Relaxed crystal structures

VMo3S8 (P-6m2), relaxed in r2SCAN:
{"group": "P-6m2", "cell": {"a": 3.185, "c": 25.799}, "sites": [["V", "1c", "1/3", "2/3", 0], ["Mo", "2i", "2/3", "1/3", 0.2487], ["Mo", "1d", "1/3", "2/3", 0.5], ["S", "2i", "2/3", "1/3", 0.0573], ["S", "2h", "1/3", "2/3", 0.1885], ["S", "2h", "1/3", "2/3", 0.3088], ["S", "2i", "2/3", "1/3", 0.4398]]}

TiMo4S8 (F-43m), relaxed in r2SCAN:
{"group": "F-43m", "cell": {"a": 9.841}, "sites": [["Ti", "4a", 0, 0, 0], ["Mo", "16e", 0.3996, 0.3996, 0.3996], ["S", "16e", 0.6329, 0.6329, 0.6329], ["S", "16e", 0.1349, 0.1349, 0.1349]]}

Ti4Mo13Re3S32 (R3m), relaxed in r2SCAN:
{"group": "R3m", "cell": {"a": 13.932, "c": 16.905}, "sites": [["Ti", "3a", 0, 0, 0], ["Ti", "9b", 0.1661, 0.8339, 0.3348], ["Re", "9b", 0.1663, 0.8337, 0.7333], ["Mo", "3a", 0, 0, 0.4023], ["Mo", "9b", 0.7339, 0.2661, 0.8706], ["Mo", "9b", 0.9004, 0.0996, 0.2016], ["Mo", "18c", 0.9006, 0.3008, 0.2025], ["S", "3a", 0, 0, 0.6372], ["S", "9b", 0.1671, 0.8329, 0.9688], ["S", "9b", 0.5779, 0.4221, 0.7925], ["S", "9b", 0.7452, 0.2548, 0.1241], ["S", "18c", 0.7451, 0.9909, 0.123], ["S", "3a", 0, 0, 0.1373], ["S", "9b", 0.1667, 0.8333, 0.4715], ["S", "9b", 0.907, 0.093, 0.9592], ["S", "9b", 0.0755, 0.9245, 0.2894], ["S", "18c", 0.0742, 0.6494, 0.2933]]}

GaV3Mo16S32 (P-43m), relaxed in r2SCAN:
{"group": "P-43m", "cell": {"a": 9.811}, "sites": [["Ga", "1a", 0, 0, 0], ["V", "3c", 0, 0.5, 0.5], ["Mo", "4e", 0.3981, 0.3981, 0.3981], ["Mo", "12i", 0.8985, 0.8985, 0.3978], ["S", "4e", 0.6328, 0.6328, 0.6328], ["S", "12i", 0.133, 0.133, 0.6325], ["S", "4e", 0.1345, 0.1345, 0.1345], ["S", "12i", 0.636, 0.636, 0.1355]]}

AlTi4Mo16S32 (P-43m), relaxed in r2SCAN:
{"group": "P-43m", "cell": {"a": 9.909}, "sites": [["Al", "1a", 0, 0, 0], ["Ti", "4e", 0.2528, 0.2528, 0.2528], ["Mo", "4e", 0.6486, 0.6486, 0.6486], ["Mo", "12i", 0.151, 0.151, 0.6435], ["S", "4e", 0.8734, 0.8734, 0.8734], ["S", "12i", 0.3841, 0.3841, 0.8808], ["S", "4e", 0.3877, 0.3877, 0.3877], ["S", "12i", 0.8861, 0.8861, 0.3846]]}

AlTi4Mo16Se12S20 (P-43m), relaxed in r2SCAN:
{"group": "P-43m", "cell": {"a": 10.127}, "sites": [["Al", "1a", 0, 0, 0], ["Ti", "4e", 0.2614, 0.2614, 0.2614], ["Mo", "4e", 0.649, 0.649, 0.649], ["Mo", "12i", 0.1547, 0.1547, 0.647], ["S", "4e", 0.873, 0.873, 0.873], ["S", "12i", 0.3826, 0.3826, 0.8774], ["S", "4e", 0.3918, 0.3918, 0.3918], ["Se", "12i", 0.8853, 0.8853, 0.3837]]}

CoMo3S8 (P3m1), relaxed in r2SCAN:
{"group": "P3m1", "cell": {"a": 3.188, "c": 25.108}, "sites": [["Co", "1b", "1/3", "2/3", 0], ["Mo", "1c", "2/3", "1/3", 0.2437], ["Mo", "1b", "1/3", "2/3", 0.5012], ["Mo", "1c", "2/3", "1/3", 0.7588], ["S", "1c", "2/3", "1/3", 0.0507], ["S", "1b", "1/3", "2/3", 0.182], ["S", "1b", "1/3", "2/3", 0.3054], ["S", "1c", "2/3", "1/3", 0.4395], ["S", "1c", "2/3", "1/3", 0.563], ["S", "1b", "1/3", "2/3", 0.697], ["S", "1b", "1/3", "2/3", 0.8205], ["S", "1a", 0, 0, 0.9496]]}

FeMo3S8 (Pm), relaxed in r2SCAN:
{"group": "Pm", "cell": {"a": 5.533, "b": 3.183, "c": 25.491, "beta": 90}, "sites": [["Fe", "1a", 0, 0, 0], ["Fe", "1b", 0.4574, 0.5, 0.9977], ["Mo", "1a", 0.3114, 0, 0.2439], ["Mo", "1a", 0.3113, 0, 0.7533], ["Mo", "1a", 0.9778, 0, 0.4986], ["Mo", "1b", 0.4778, 0.5, 0.4986], ["Mo", "1b", 0.8114, 0.5, 0.244], ["Mo", "1b", 0.8114, 0.5, 0.7533], ["S", "1a", 0.309, 0, 0.9435], ["S", "1a", 0.311, 0, 0.4378], ["S", "1a", 0.311, 0, 0.5595], ["S", "1a", 0.646, 0, 0.0468], ["S", "1a", 0.978, 0, 0.1832], ["S", "1a", 0.9784, 0, 0.3048], ["S", "1a", 0.9783, 0, 0.6924], ["S", "1a", 0.978, 0, 0.8142], ["S", "1b", 0.1484, 0.5, 0.0543], ["S", "1b", 0.4781, 0.5, 0.3048], ["S", "1b", 0.4781, 0.5, 0.6925], ["S", "1b", 0.4784, 0.5, 0.8141], ["S", "1b", 0.4785, 0.5, 0.1831], ["S", "1b", 0.811, 0.5, 0.4378], ["S", "1b", 0.811, 0.5, 0.5595], ["S", "1b", 0.8114, 0.5, 0.9509]]}
